Relaxed crystal structures

Cr2ZnN (P63/mmc), relaxed in r2SCAN:
{"group": "P6_3/mmc", "cell": {"a": 2.822, "c": 13.401}, "sites": [["Cr", "4f", "1/3", "2/3", 0.0884], ["Zn", "2d", "1/3", "2/3", 0.75], ["N", "2a", 0, 0, 0]]}

ZnMnN2 (P1), relaxed in r2SCAN:
{"group": "P1", "cell": {"a": 5.202, "b": 5.479, "c": 6.278, "alpha": 89.8, "beta": 89.85, "gamma": 89.27}, "sites": [["Zn", "1a", 0, 0, 0], ["Zn", "1a", 0.0019, 0.51, 0.7481], ["Zn", "1a", 0.4995, 0.1794, 0.2507], ["Zn", "1a", 0.5032, 0.685, 0.5056], ["Mn", "1a", 0.0032, 0.0185, 0.4984], ["Mn", "1a", 0.0042, 0.5173, 0.2542], ["Mn", "1a", 0.5025, 0.1722, 0.7545], ["Mn", "1a", 0.5035, 0.6704, 0.0032], ["N", "1a", 0.1089, 0.1773, 0.2674], ["N", "1a", 0.1146, 0.7111, 0.4946], ["N", "1a", 0.1279, 0.1608, 0.7307], ["N", "1a", 0.1631, 0.6595, 0.0084], ["N", "1a", 0.6096, 0.9798, 0.9942], ["N", "1a", 0.6147, 0.5092, 0.7732], ["N", "1a", 0.629, 0.5232, 0.2352], ["N", "1a", 0.6598, 0.0248, 0.5123]]}

ZnFe3N4 (P-43m), relaxed in r2SCAN:
{"group": "P-43m", "cell": {"a": 4.44}, "sites": [["Zn", "1a", 0, 0, 0], ["Fe", "3c", 0, 0.5, 0.5], ["N", "4e", 0.2609, 0.2609, 0.2609]]}

ZnCr4N5 (I4/m), relaxed in r2SCAN:
{"group": "I4/m", "cell": {"a": 6.615, "c": 4.124}, "sites": [["Zn", "2a", 0, 0, 0], ["Cr", "8h", 0.2003, 0.399, 0], ["N", "2b", 0, 0, 0.5], ["N", "8h", 0.313, 0.1029, 0]]}

Fe5ZnN2 (Cmmm), relaxed in r2SCAN:
{"group": "Cmmm", "cell": {"a": 3.797, "b": 11.428, "c": 3.871}, "sites": [["Zn", "2a", 0, 0, 0], ["Fe", "2c", 0.5, 0, 0.5], ["Fe", "4j", 0, 0.1671, 0.5], ["Fe", "4i", 0, 0.3314, 0], ["N", "4j", 0, 0.3377, 0.5]]}

Cr5ZnN2 (C2/m), relaxed in r2SCAN:
{"group": "C2/m", "cell": {"a": 11.93, "b": 4.012, "c": 3.97, "beta": 91.12}, "sites": [["Cr", "2a", 0, 0, 0], ["Cr", "4i", 0.1661, 0, 0.5035], ["Cr", "4i", 0.3395, 0, 0.0427], ["Zn", "2d", 0, 0.5, 0.5], ["N", "4i", 0.1673, 0, 0.0075]]}

Cr2ZnN (P63/mmc), relaxed in PBEsol:
{"group": "P6_3/mmc", "cell": {"a": 2.771, "c": 12.764}, "sites": [["Cr", "4f", "1/3", "2/3", 0.0834], ["Zn", "2d", "1/3", "2/3", 0.75], ["N", "2a", 0, 0, 0]]}

Zn9Fe3N8 (P-1), relaxed in r2SCAN:
{"group": "P-1", "cell": {"a": 8.314, "b": 8.351, "c": 8.441, "alpha": 109.68, "beta": 108.23, "gamma": 109.76}, "sites": [["Zn", "2i", 0.0187, 0.0372, 0.7655], ["Zn", "2i", 0.2241, 0.276, 0.2497], ["Zn", "2i", 0.2301, 0.4451, 0.984], ["Zn", "2i", 0.2442, 0.9767, 0.025], ["Zn", "2i", 0.2588, 0.7805, 0.2333], ["Zn", "2i", 0.272, 0.0174, 0.5494], ["Zn", "2i", 0.4314, 0.4739, 0.7269], ["Zn", "2i", 0.4705, 0.2215, 0.9444], ["Zn", "2i", 0.4762, 0.7479, 0.5212], ["Fe", "2i", 0.0052, 0.4799, 0.2409], ["Fe", "2i", 0.0585, 0.307, 0.5408], ["Fe", "2i", 0.2649, 0.7298, 0.7302], ["N", "1a", 0, 0, 0], ["N", "1e", 0.5, 0.5, 0], ["N", "1f", 0.5, 0, 0.5], ["N", "1g", 0, 0.5, 0.5], ["N", "2i", 0.0169, 0.7482, 0.2682], ["N", "2i", 0.2282, 0.9678, 0.7506], ["N", "2i", 0.2471, 0.2231, 0.4776], ["N", "2i", 0.2558, 0.7336, 0.9851], ["N", "2i", 0.2623, 0.5229, 0.2517], ["N", "2i", 0.4772, 0.2488, 0.23]]}

ZnCr4N3 (Cmcm), relaxed in r2SCAN:
{"group": "Cmcm", "cell": {"a": 2.931, "b": 4.905, "c": 23.036}, "sites": [["Zn", "4c", 0, 0.3612, 0.25], ["Cr", "8f", 0, 0.038, 0.1562], ["Cr", "8f", 0, 0.3448, 0.0529], ["N", "4a", 0, 0, 0], ["N", "8f", 0, 0.3185, 0.6064]]}

ZnCr4N3 (C2/m), relaxed in r2SCAN:
{"group": "C2/m", "cell": {"a": 4.904, "b": 2.934, "c": 11.609, "beta": 97.06}, "sites": [["Zn", "2a", 0, 0, 0], ["Cr", "4i", 0.1245, 0, 0.3944], ["Cr", "4i", 0.3723, 0, 0.1877], ["N", "2d", 0, 0.5, 0.5], ["N", "4i", 0.2432, 0, 0.7127]]}

ZnCr5N4 (Cmcm), relaxed in r2SCAN:
{"group": "Cmcm", "cell": {"a": 2.942, "b": 4.915, "c": 27.872}, "sites": [["Zn", "4c", 0, 0.2971, 0.25], ["Cr", "4a", 0, 0, 0], ["Cr", "8f", 0, 0.3123, 0.0873], ["Cr", "8f", 0, 0.3801, 0.6725], ["N", "8f", 0, 0.0227, 0.6315], ["N", "8f", 0, 0.3407, 0.5438]]}
